Relaxed structures from a DFT study of these cases:
- tricarbonyl(trimethylenemethane)ruthenium adsorbed on a full inhibitor layer of butanoic acid (bound by nPrCOOH + NH2* → C4H7O2* + NH3; 4.3 per nm²) on amorphous Si3N4 with 4.3 NH2 and 4.3 NH per nm²
- the reaction [C4H7O2]* + Ru(tmm)(CO)3 → [C4H7O2]Ru(tmm)(CO)2* + CO (Ru(tmm)(CO)3 = tricarbonyl(trimethylenemethane)ruthenium) at a full inhibitor layer of butanoic acid (bound by nPrCOOH + NH2* → C4H7O2* + NH3; 4.3 per nm²) on amorphous Si3N4 with 4.3 NH2 and 4.3 NH per nm²
- the reaction N-H* + Ru(tmm)(CO)3 → N-Ru(CO)3(tmm·H)* (Ru(tmm)(CO)3 = tricarbonyl(trimethylenemethane)ruthenium) at a full inhibitor layer of butanoic acid (bound by nPrCOOH + NH2* → C4H7O2* + NH3; 4.3 per nm²) on amorphous Si3N4 with 4.3 NH2 and 4.3 NH per nm²
- the reaction Ru(tmm)(CO)3 → Ru(tmm)(CO)2* + CO (Ru(tmm)(CO)3 = tricarbonyl(trimethylenemethane)ruthenium) at a full inhibitor layer of butanoic acid (bound by nPrCOOH + NH2* → C4H7O2* + NH3; 4.3 per nm²) on amorphous Si3N4 with 4.3 NH2 and 4.3 NH per nm²
- tricarbonyl(trimethylenemethane)ruthenium adsorbed on a full inhibitor layer of butanoic acid (bound by nPrCOOH + NH2* → C4H7O2* + NH3; 4.3 per nm²), less one molecule per cell, on amorphous Si3N4 with 4.3 NH2 and 4.3 NH per nm²
- the reaction Ru(tmm)(CO)3 → Ru(tmm)(CO)2* + CO (Ru(tmm)(CO)3 = tricarbonyl(trimethylenemethane)ruthenium) at a full inhibitor layer of butanoic acid (bound by nPrCOOH + NH2* → C4H7O2* + NH3; 4.3 per nm²), less one molecule per cell, on amorphous Si3N4 with 4.3 NH2 and 4.3 NH per nm²
- the reaction [C4H7O2]* + Ru(tmm)(CO)3 → [C4H7O2]Ru(tmm)(CO)2* + CO (Ru(tmm)(CO)3 = tricarbonyl(trimethylenemethane)ruthenium) at a full inhibitor layer of butanoic acid (bound by nPrCOOH + NH2* → C4H7O2* + NH3; 4.3 per nm²), less one molecule per cell, on amorphous Si3N4 with 4.3 NH2 and 4.3 NH per nm²
- the reaction N-H* + Ru(tmm)(CO)3 → N-Ru(CO)3(tmm·H)* (Ru(tmm)(CO)3 = tricarbonyl(trimethylenemethane)ruthenium) at a full inhibitor layer of butanoic acid (bound by nPrCOOH + NH2* → C4H7O2* + NH3; 4.3 per nm²), less one molecule per cell, on amorphous Si3N4 with 4.3 NH2 and 4.3 NH per nm²

They can include metastable forms and reference structures, such as a clean host or a free molecule. Learned potentials proposed many of the starting structures, and made any amorphous part.

A slab (C23H54N42O11RuSi31), relaxed in r2SCAN+rVV10 with the first 39 atoms held:
162
Lattice="10.7284 0 0 0.5929 10.8538 0 0 0 30" pbc="T T F"
H 2.188 4.547 6
H 5.754 2.33 6.18
H 10.494 4.261 6.169
H 3.997 7.335 6.398
H 6.981 8.052 6.417
H 3.483 2.948 6.589
H 6.258 10.457 6.727
H 5.228 4.859 6.786
Si 1.007 4.577 6.898
H 1.956 8.568 7.009
H 10.335 1.802 7.178
N 3.734 6.919 7.282
Si 5.192 1.868 7.478
N 3.711 2.662 7.536
N 8.811 6.255 7.483
H 2.967 10.382 7.474
N 5.474 0.144 7.553
H 8.732 0.884 7.606
H 11.187 8.916 7.608
N 0.959 6.191 7.706
Si 7.428 7.49 7.714
N 8.138 0.096 7.828
Si 4.791 5.75 7.882
Si 2.231 7.385 7.867
N 10.335 8.554 8.019
N 1.193 3.546 8.275
Si 10.277 6.88 8.401
N 3.258 10.443 8.433
Si 10.619 2.415 8.501
N 6.178 6.616 8.522
Si 6.697 0.455 8.707
N 6.376 2.136 8.839
Si 2.889 3.427 8.774
Si 9.291 9.658 8.783
Si 8.696 4.95 8.914
N 7.897 8.588 8.904
N 9.094 3.269 8.985
N 3.942 4.813 9.137
N 2.371 7.853 9.543
Si 2.25 0.794 9.619
N 0.53 1.146 9.585
Si 3.475 9.265 9.639
Si 7.487 3.033 9.846
N 9.798 5.962 9.789
N 7.273 4.743 9.89
N 3.095 2.251 9.975
N 4.97 8.648 10.029
Si 6.631 8.917 10.029
Si 6.419 6.2 10.211
N 7.112 10.524 10.334
N 9.659 10.495 10.322
Si 3.949 5.082 10.83
N 3.374 10.554 10.826
Si 10.508 0.292 10.937
Si 1.974 7.058 11.093
N 7.038 7.587 11.074
N 5.008 6.294 11.235
N 2.316 5.339 11.257
N 7.749 2.468 11.473
Si 10.034 5.75 11.455
Si 8.43 10.285 11.501
Si 3.686 2.447 11.587
N 4.688 3.784 11.621
Si 4.701 7.944 11.642
N 0.39 7.056 11.73
N 0.909 9.716 11.723
N 10.545 4.12 11.81
N 3.02 7.993 12.147
N 4.739 1.24 12.158
N 10.473 1.395 12.307
Si 9.404 2.808 12.317
Si 1.466 4.229 12.299
Si 4.347 10.71 12.277
Si 10.612 8.534 12.434
N 8.941 8.813 12.381
Si 6.443 1.677 12.498
N 2.234 2.694 12.508
N 8.744 6.019 12.543
Si 7.898 7.46 12.516
H 4.891 4.088 12.574
N 5.24 9.287 12.613
N 7.399 0.331 12.859
Si 2.134 9.35 12.866
Si 1.291 1.43 13.21
H 8.565 5.268 13.221
N 2.9 10.836 13.345
H 5.612 9.191 13.547
H 7.897 10.675 13.725
N 8.947 3.414 13.836
O 6.886 7.566 13.833
O 6.26 2.56 13.921
O 1.446 4.9 13.865
N 0.894 8.587 13.929
O 3.687 5.067 14.065
H 1.147 7.645 14.218
H 8.109 3.1 14.296
H 9.699 3.536 14.501
C 2.582 5.141 14.553
O 0.828 1.933 14.733
O 5.618 0.696 15.022
C 5.92 1.866 15.049
C 6.679 6.851 14.975
O 7.083 5.731 15.127
H 8.797 7.802 15.331
C 9.579 0.214 15.498
O 8.839 1.102 15.541
O 2.851 2.279 15.66
C 1.657 2.173 15.782
H 4.84 7.48 15.799
H 6.068 8.717 15.805
H 2.155 6.657 15.932
Ru 10.977 9.436 15.921
C 2.313 5.569 15.962
C 5.908 7.653 15.99
C 8.927 8.652 15.986
H 8.141 9.399 15.982
H 5.35 3.564 16.125
C 6.016 2.71 16.274
H 7.022 3.145 16.298
H 1.361 5.148 16.288
H 10.52 6.621 16.378
C 2.013 9.879 16.437
H 4.372 5.594 16.528
C 3.426 5.245 16.94
O 3.053 10.126 16.873
H 0.281 3.216 16.997
H 3.515 4.16 17.013
C 10.723 7.463 17.03
H 0.162 1.488 17.101
C 0.888 2.303 17.069
C 9.692 8.433 17.174
C 6.276 7.294 17.43
H 4.699 1.526 17.468
C 5.705 1.944 17.547
H 7.358 7.17 17.491
H 6.388 1.092 17.623
H 5.851 6.325 17.694
H 0.674 7.285 17.853
C 10.054 9.62 17.892
H 9.335 10.429 17.962
H 3.077 6.948 18.235
H 6.341 9.314 18.199
C 1.73 2.296 18.334
H 2.456 3.11 18.315
C 3.161 5.86 18.305
H 4.757 8.568 18.331
H 2.309 1.37 18.366
C 5.827 8.371 18.407
H 5.14 3.668 18.735
H 2.225 5.485 18.731
H 10.74 9.531 18.727
C 5.83 2.822 18.783
H 6.84 3.227 18.881
H 3.959 5.635 19.014
H 6.051 8.085 19.436
H 0.133 1.59 19.623
C 0.85 2.413 19.572
H 0.278 3.345 19.562
H 5.607 2.261 19.692
H 1.446 2.397 20.486
C 8.082 10.73 20.473
O 7.895 9.827 21.12

A slab (C22H54N42O10RuSi31), relaxed in r2SCAN+rVV10 with the first 39 atoms held:
160
Lattice="10.7284 0 0 0.5929 10.8538 0 0 0 30" pbc="T T F"
H 2.188 4.547 6
H 5.754 2.33 6.18
H 10.494 4.261 6.169
H 3.997 7.335 6.398
H 6.981 8.052 6.417
H 3.483 2.948 6.589
H 6.258 10.457 6.727
H 5.228 4.859 6.786
Si 1.007 4.577 6.898
H 1.956 8.568 7.009
H 10.335 1.802 7.178
N 3.734 6.919 7.282
Si 5.192 1.868 7.478
N 3.711 2.662 7.536
N 8.811 6.255 7.483
H 2.967 10.382 7.474
N 5.474 0.144 7.553
H 8.732 0.884 7.606
H 11.187 8.916 7.608
N 0.959 6.191 7.706
Si 7.428 7.49 7.714
N 8.138 0.096 7.828
Si 4.791 5.75 7.882
Si 2.231 7.385 7.867
N 10.335 8.554 8.019
N 1.193 3.546 8.275
Si 10.277 6.88 8.401
N 3.258 10.443 8.433
Si 10.619 2.415 8.501
N 6.178 6.616 8.522
Si 6.697 0.455 8.707
N 6.376 2.136 8.839
Si 2.889 3.427 8.774
Si 9.291 9.658 8.783
Si 8.696 4.95 8.914
N 7.897 8.588 8.904
N 9.094 3.269 8.985
N 3.942 4.813 9.137
N 2.371 7.853 9.543
Si 2.251 0.794 9.62
N 0.531 1.146 9.585
Si 3.476 9.265 9.638
Si 7.487 3.033 9.845
N 9.798 5.962 9.789
N 7.273 4.743 9.89
N 3.095 2.251 9.976
N 4.97 8.645 10.027
Si 6.63 8.917 10.028
Si 6.418 6.2 10.21
N 7.112 10.524 10.335
N 9.659 10.496 10.321
Si 3.948 5.082 10.83
N 3.375 10.553 10.826
Si 10.508 0.292 10.937
Si 1.974 7.059 11.093
N 7.037 7.587 11.074
N 5.008 6.294 11.236
N 2.314 5.339 11.257
N 7.75 2.468 11.474
Si 10.033 5.75 11.456
Si 8.431 10.284 11.5
Si 3.686 2.447 11.588
N 4.688 3.784 11.621
Si 4.701 7.944 11.642
N 0.39 7.055 11.732
N 0.91 9.716 11.721
N 10.544 4.119 11.81
N 3.02 7.994 12.146
N 4.739 1.24 12.161
N 10.473 1.395 12.308
Si 9.404 2.808 12.317
Si 1.465 4.23 12.299
Si 4.347 10.71 12.278
Si 10.612 8.535 12.433
N 8.942 8.812 12.379
Si 6.443 1.676 12.497
N 2.233 2.694 12.508
N 8.743 6.019 12.545
Si 7.898 7.459 12.515
H 4.897 4.088 12.573
N 5.237 9.287 12.612
N 7.4 0.33 12.859
Si 2.134 9.352 12.865
Si 1.291 1.43 13.211
H 8.564 5.267 13.222
N 2.899 10.837 13.344
H 5.648 9.201 13.53
H 7.905 10.678 13.727
N 8.951 3.411 13.839
O 6.885 7.572 13.831
O 6.261 2.559 13.919
O 1.444 4.897 13.865
N 0.894 8.591 13.929
O 3.685 5.079 14.065
H 1.147 7.649 14.219
H 8.116 3.093 14.302
H 9.705 3.531 14.501
C 2.58 5.138 14.555
O 0.832 1.927 14.739
O 5.627 0.694 15.022
C 5.924 1.866 15.048
C 6.661 6.857 14.97
O 7.052 5.731 15.123
H 8.797 7.813 15.288
C 9.58 0.212 15.526
O 8.846 1.104 15.574
O 2.864 2.275 15.645
C 1.672 2.163 15.78
H 4.82 7.484 15.788
H 6.042 8.728 15.787
H 2.127 6.632 15.948
Ru 10.97 9.424 15.926
C 2.307 5.547 15.969
C 5.887 7.664 15.979
C 8.917 8.645 15.968
H 8.13 9.39 15.979
H 5.345 3.56 16.123
C 6.017 2.71 16.272
H 7.02 3.152 16.296
H 1.363 5.106 16.292
H 10.512 6.606 16.307
C 2.005 9.86 16.449
H 4.366 5.604 16.531
C 3.426 5.237 16.942
O 3.046 10.108 16.882
H 0.303 3.183 17.024
H 3.533 4.154 17.011
C 10.71 7.43 16.985
H 0.203 1.453 17.115
C 0.92 2.276 17.079
C 9.678 8.396 17.152
C 6.254 7.317 17.422
H 4.703 1.529 17.47
C 5.713 1.94 17.543
H 7.337 7.208 17.491
H 6.39 1.082 17.605
H 5.84 6.344 17.69
H 0.656 7.227 17.807
C 10.04 9.56 17.905
H 9.32 10.365 18.001
H 3.058 6.929 18.248
H 6.271 9.348 18.168
H 2.394 1.36 18.326
C 1.784 2.266 18.329
H 2.482 3.104 18.319
C 3.154 5.842 18.311
H 4.71 8.56 18.323
C 5.786 8.394 18.391
H 5.176 3.662 18.747
H 2.224 5.453 18.735
H 10.724 9.442 18.737
C 5.856 2.808 18.784
H 6.871 3.204 18.874
H 3.955 5.622 19.019
H 6.025 8.125 19.421
H 0.239 1.471 19.628
C 0.927 2.32 19.586
H 0.325 3.232 19.617
H 5.634 2.245 19.692
H 1.542 2.296 20.487

A slab (C16H48N42O8Si31), relaxed in r2SCAN+rVV10 with the first 39 atoms held:
145
Lattice="10.7284 0 0 0.5929 10.8538 0 0 0 27.5" pbc="T T F"
H 2.188 4.547 6
H 5.754 2.33 6.18
H 10.494 4.261 6.169
H 3.997 7.335 6.398
H 6.981 8.052 6.417
H 3.483 2.948 6.589
H 6.258 10.457 6.727
H 5.228 4.859 6.786
Si 1.007 4.577 6.898
H 1.956 8.568 7.009
H 10.335 1.802 7.178
N 3.734 6.919 7.282
Si 5.192 1.868 7.478
N 3.711 2.662 7.536
N 8.811 6.255 7.483
H 2.967 10.382 7.474
N 5.474 0.144 7.553
H 8.732 0.884 7.605
H 11.187 8.916 7.608
N 0.959 6.191 7.706
Si 7.428 7.49 7.714
N 8.138 0.096 7.828
Si 4.791 5.75 7.882
Si 2.231 7.385 7.867
N 10.335 8.554 8.019
N 1.193 3.546 8.275
Si 10.277 6.88 8.401
N 3.258 10.443 8.433
Si 10.619 2.415 8.501
N 6.178 6.616 8.522
Si 6.697 0.455 8.707
N 6.376 2.136 8.839
Si 2.889 3.427 8.774
Si 9.291 9.658 8.783
Si 8.696 4.95 8.914
N 7.897 8.588 8.904
N 9.094 3.269 8.985
N 3.942 4.813 9.137
N 2.371 7.853 9.543
Si 2.258 0.796 9.615
N 0.536 1.139 9.564
Si 3.48 9.264 9.64
Si 7.495 3.032 9.832
N 9.803 5.957 9.785
N 7.273 4.741 9.891
N 3.087 2.26 9.988
N 4.977 8.649 10.043
Si 6.638 8.914 10.038
Si 6.416 6.199 10.211
N 7.105 10.527 10.346
N 9.643 10.509 10.321
Si 3.932 5.092 10.83
N 3.402 10.563 10.814
Si 10.52 0.265 10.903
Si 1.96 7.072 11.105
N 7.054 7.577 11.07
N 5.005 6.295 11.235
N 2.299 5.342 11.274
Si 10.035 5.75 11.449
N 7.77 2.458 11.452
Si 8.423 10.322 11.519
Si 3.666 2.451 11.607
N 4.658 3.795 11.633
N 0.947 9.685 11.635
N 11.102 7.06 11.742
Si 4.69 7.944 11.652
N 10.519 4.109 11.805
N 4.739 1.254 12.184
N 3.02 7.992 12.154
N 10.479 1.364 12.271
Si 9.417 2.772 12.289
Si 1.442 4.226 12.307
Si 4.364 10.704 12.265
Si 10.627 8.565 12.439
N 8.941 8.844 12.392
Si 6.437 1.729 12.485
N 2.212 2.693 12.535
N 8.742 6.018 12.533
Si 7.917 7.479 12.505
H 4.887 4.1 12.578
N 5.257 9.278 12.633
N 7.393 0.388 12.895
Si 2.125 9.359 12.859
Si 1.282 1.392 13.192
H 8.504 5.25 13.157
N 2.924 10.835 13.321
H 5.404 9.117 13.625
H 7.793 10.695 13.723
O 6.263 2.787 13.783
O 6.896 7.482 13.813
N 9.018 3.292 13.887
O 1.329 4.882 13.872
N 0.851 8.783 13.891
O 3.548 5.108 14.178
H 9.856 3.557 14.392
H 8.494 2.643 14.457
C 2.419 5.195 14.6
H 0.978 8.053 14.576
O 0.745 1.757 14.735
C 5.968 2.295 15.012
O 5.777 1.119 15.211
C 6.958 7.442 15.16
H 8.384 5.891 15.325
H 9.07 7.493 15.354
O 2.697 2.399 15.668
H 5.328 4.171 15.728
C 8.233 6.895 15.741
C 1.53 2.119 15.773
H 1.505 6.63 15.838
O 6.014 7.814 15.806
H 7.005 3.802 16.03
C 2.046 5.684 15.97
C 5.995 3.367 16.059
H 1.302 4.996 16.386
H 3.976 6.499 16.425
H 10.641 2.86 16.909
C 3.224 5.869 16.906
C 0.741 2.154 17.054
H 3.688 4.892 17.064
H 0.257 1.177 17.164
C 8.229 6.86 17.26
H 9.585 5.176 17.434
H 4.592 2.611 17.478
C 5.655 2.859 17.451
H 10.381 6.746 17.529
H 6.186 1.92 17.626
H 7.337 6.326 17.594
H 8.133 7.878 17.645
C 9.481 6.198 17.815
H 2.1 3.448 18.089
H 2.353 7.461 18.089
C 2.799 6.474 18.236
C 1.562 2.516 18.279
H 2.331 1.753 18.43
H 5.508 4.824 18.376
C 6.008 3.866 18.537
H 7.084 4.059 18.559
H 2.059 5.849 18.746
H 9.456 6.146 18.905
H 3.652 6.596 18.906
H 10.67 3.433 19.393
C 0.695 2.652 19.523
H 5.718 3.502 19.524
H 0.168 1.72 19.742
H 1.294 2.91 20.397

A slab (C23H54N42O11RuSi31), relaxed in r2SCAN+rVV10 with the first 39 atoms held:
162
Lattice="10.7284 0 0 0.5929 10.8538 0 0 0 30" pbc="T T F"
H 2.188 4.547 6
H 5.754 2.33 6.18
H 10.494 4.261 6.169
H 3.997 7.335 6.398
H 6.981 8.052 6.417
H 3.483 2.948 6.589
H 6.258 10.457 6.727
H 5.228 4.859 6.786
Si 1.007 4.577 6.898
H 1.956 8.568 7.009
H 10.335 1.802 7.178
N 3.734 6.919 7.282
Si 5.192 1.868 7.478
N 3.711 2.662 7.536
N 8.811 6.255 7.483
H 2.967 10.382 7.474
N 5.474 0.144 7.553
H 8.732 0.884 7.606
H 11.187 8.916 7.608
N 0.959 6.191 7.706
Si 7.428 7.49 7.714
N 8.138 0.096 7.828
Si 4.791 5.75 7.882
Si 2.231 7.385 7.867
N 10.335 8.554 8.019
N 1.193 3.546 8.275
Si 10.277 6.88 8.401
N 3.258 10.443 8.433
Si 10.619 2.415 8.501
N 6.178 6.616 8.522
Si 6.697 0.455 8.707
N 6.376 2.136 8.839
Si 2.889 3.427 8.774
Si 9.291 9.658 8.783
Si 8.696 4.95 8.914
N 7.897 8.588 8.904
N 9.094 3.269 8.985
N 3.942 4.813 9.137
N 2.371 7.853 9.543
Si 2.249 0.792 9.61
N 0.528 1.139 9.573
Si 3.466 9.267 9.647
Si 7.485 3.036 9.838
N 9.825 5.952 9.792
N 7.272 4.745 9.885
N 3.094 2.245 9.957
N 4.964 8.651 10.048
Si 6.624 8.915 10.026
Si 6.417 6.203 10.212
N 7.107 10.521 10.335
N 9.644 10.489 10.322
Si 3.946 5.098 10.826
N 3.388 10.569 10.82
Si 10.52 0.244 10.91
Si 1.953 7.103 11.132
N 7.052 7.587 11.06
N 5.009 6.303 11.248
N 2.321 5.367 11.29
Si 3.705 2.436 11.549
N 7.757 2.472 11.47
Si 10.062 5.764 11.464
Si 8.424 10.273 11.504
N 4.704 3.776 11.568
N 0.949 9.662 11.63
Si 4.674 7.955 11.661
N 11.11 7.072 11.823
N 10.574 4.133 11.874
N 4.754 1.236 12.133
N 3.009 8.022 12.175
N 10.472 1.37 12.276
Si 9.42 2.793 12.296
Si 1.51 4.227 12.32
Si 4.357 10.703 12.268
N 8.93 8.812 12.422
Si 6.443 1.676 12.473
N 2.253 2.675 12.474
H 4.91 4.065 12.523
N 8.704 5.98 12.475
Si 7.898 7.447 12.496
Si 10.628 8.594 12.544
N 5.261 9.284 12.635
N 7.404 0.342 12.865
Si 2.085 9.383 12.926
Si 1.299 1.419 13.147
H 8.514 5.202 13.109
N 2.325 0.005 13.339
H 5.501 9.17 13.614
H 7.754 10.63 13.667
N 8.929 3.374 13.836
O 6.89 7.409 13.815
O 6.229 2.551 13.918
O 1.649 4.769 13.944
O 3.901 4.827 14.017
N 0.823 8.88 14
H 8.119 2.965 14.275
H 9.815 6.659 14.391
H 9.692 3.438 14.497
H 3.974 7.253 14.519
C 2.826 4.908 14.571
O 0.741 1.951 14.65
H 0.771 6.625 14.83
O 5.471 0.68 14.937
C 5.764 1.85 14.992
C 6.781 7.212 15.148
H 6.506 5.136 15.161
H 8.163 5.618 15.181
C 10.498 6.548 15.226
H 8.661 8.514 15.243
H 2.531 7.793 15.341
C 9.495 0.232 15.423
O 8.681 1.036 15.448
C 3.574 7.514 15.498
O 2.727 2.227 15.649
H 10.357 5.542 15.629
C 7.195 5.85 15.629
C 1.523 2.258 15.696
O 6.35 8.088 15.85
H 4.128 8.369 15.865
H 5.028 3.507 16.042
C 2.742 5.198 16.045
Ru 11.126 9.605 16.024
C 5.721 2.681 16.235
C 9.22 8.512 16.165
H 6.708 3.14 16.347
H 1.714 5.41 16.323
C 10.252 7.547 16.299
C 2.237 10.178 16.303
H 4.71 5.954 16.429
C 3.688 6.329 16.437
H 3.032 4.275 16.549
H 0.404 3.706 16.717
O 3.257 10.457 16.726
H 10.514 2.099 16.924
C 0.716 2.669 16.901
H 8.679 8.898 17.02
H 8.442 3.883 17.169
C 7.241 5.715 17.155
H 4.357 1.449 17.312
H 1.337 7.035 17.329
C 0.464 7.672 17.334
C 5.337 1.895 17.475
H 6.298 5.302 17.518
H 9.352 5.351 17.516
H 3.482 6.619 17.473
H 6.035 1.062 17.603
H 7.311 6.714 17.59
C 8.392 4.856 17.668
C 10.763 10.297 17.719
H 2.417 3.084 18.146
C 1.455 2.574 18.226
H 10.899 8.033 18.312
H 1.691 1.527 18.435
H 4.661 3.629 18.597
C 5.329 2.771 18.72
H 8.291 4.668 18.738
O 10.525 10.756 18.744
H 6.325 3.164 18.94
H 0.432 4.226 19.186
C 0.638 3.167 19.365
H 10.405 2.658 19.468
H 4.992 2.213 19.596
H 1.165 3.083 20.316

A slab (C16H48N42O8Si31), relaxed in r2SCAN+rVV10 with the first 39 atoms held:
145
Lattice="10.7284 0 0 0.5929 10.8538 0 0 0 27.5" pbc="T T F"
H 2.188 4.547 6
H 5.754 2.33 6.18
H 10.494 4.261 6.169
H 3.997 7.335 6.398
H 6.981 8.052 6.417
H 3.483 2.948 6.589
H 6.258 10.457 6.727
H 5.228 4.859 6.786
Si 1.007 4.577 6.898
H 1.956 8.568 7.009
H 10.335 1.802 7.178
N 3.734 6.919 7.282
Si 5.192 1.868 7.478
N 3.711 2.662 7.536
N 8.811 6.255 7.483
H 2.967 10.382 7.474
N 5.474 0.144 7.553
H 8.732 0.884 7.605
H 11.187 8.916 7.608
N 0.959 6.191 7.706
Si 7.428 7.49 7.714
N 8.138 0.096 7.828
Si 4.791 5.75 7.882
Si 2.231 7.385 7.867
N 10.335 8.554 8.019
N 1.193 3.546 8.275
Si 10.277 6.88 8.401
N 3.258 10.443 8.433
Si 10.619 2.415 8.501
N 6.178 6.616 8.522
Si 6.697 0.455 8.707
N 6.376 2.136 8.839
Si 2.889 3.427 8.774
Si 9.291 9.658 8.783
Si 8.696 4.95 8.914
N 7.897 8.588 8.904
N 9.094 3.269 8.985
N 3.942 4.813 9.137
N 2.371 7.853 9.543
Si 2.262 0.797 9.613
N 0.544 1.143 9.562
Si 3.479 9.261 9.636
Si 7.493 3.032 9.835
N 9.803 5.96 9.784
N 7.269 4.74 9.882
N 3.083 2.266 9.994
N 4.977 8.644 10.028
Si 6.637 8.919 10.036
Si 6.42 6.196 10.216
N 7.106 10.531 10.341
N 9.646 10.536 10.307
Si 3.929 5.089 10.829
N 3.414 10.561 10.808
Si 10.525 0.271 10.898
Si 1.961 7.071 11.109
N 7.027 7.591 11.093
N 5.005 6.288 11.234
N 2.303 5.342 11.283
Si 10.031 5.746 11.447
N 7.76 2.46 11.462
Si 8.433 10.329 11.503
Si 3.663 2.453 11.612
N 4.655 3.797 11.643
Si 4.702 7.939 11.635
N 0.96 9.684 11.609
N 10.526 4.106 11.804
N 11.104 7.056 11.75
N 3.031 7.995 12.147
N 4.742 1.255 12.174
N 10.48 1.367 12.269
Si 9.416 2.782 12.307
Si 1.441 4.231 12.322
N 8.96 8.854 12.334
Si 4.371 10.703 12.256
Si 10.635 8.573 12.432
Si 6.439 1.716 12.478
N 8.691 5.989 12.473
Si 7.948 7.491 12.495
N 2.223 2.698 12.565
H 4.889 4.112 12.581
N 5.267 9.277 12.615
Si 2.131 9.362 12.843
N 7.387 0.373 12.891
Si 1.274 1.389 13.197
H 8.617 5.323 13.242
N 2.931 10.838 13.309
H 5.532 9.135 13.581
H 7.825 10.672 13.721
O 6.255 2.737 13.815
N 9.007 3.308 13.888
O 1.296 4.914 13.865
O 7.066 7.601 13.935
N 0.852 8.816 13.874
O 3.491 5.102 14.302
H 8.342 2.771 14.421
H 9.821 3.49 14.466
H 0.91 8.128 14.608
O 0.764 1.84 14.702
C 2.335 5.224 14.652
C 5.752 2.274 14.977
O 5.404 1.122 15.129
C 7.76 7.695 15.093
O 8.95 7.489 15.153
H 3.542 7.802 15.223
H 5.461 4.278 15.595
H 2.996 0.79 15.917
H 0.976 6.269 15.909
H 6.168 8.827 15.916
H 2.214 10.586 15.89
C 1.146 1.786 15.996
C 5.755 3.328 16.048
C 1.892 5.68 16.015
H 6.808 3.446 16.339
C 3.213 7.825 16.266
C 6.89 8.077 16.257
H 2.298 8.418 16.322
C 2.016 0.625 16.382
H 9.075 9.849 16.357
H 1.577 4.766 16.533
H 6.298 7.188 16.506
H 3.895 5.838 16.739
O 0.76 2.64 16.755
C 2.97 6.418 16.792
H 3.974 8.348 16.848
H 7.6 10.68 16.879
H 3.847 3.124 17.007
C 8.346 9.933 17.167
C 4.903 2.982 17.261
H 5.023 1.92 17.489
C 7.683 8.589 17.45
H 8.44 7.847 17.72
H 2.681 6.461 17.845
C 2.134 0.433 17.886
H 8.874 10.304 18.047
H 1.144 9.813 18.068
H 3.542 10.583 18.079
H 10.756 0.623 18.347
H 5.188 4.889 18.271
H 7.006 8.68 18.303
H 2.417 1.381 18.35
C 5.269 3.819 18.478
C 1.436 10.77 18.509
H 6.299 3.623 18.787
H 4.617 3.596 19.323
H 1.544 10.624 19.585
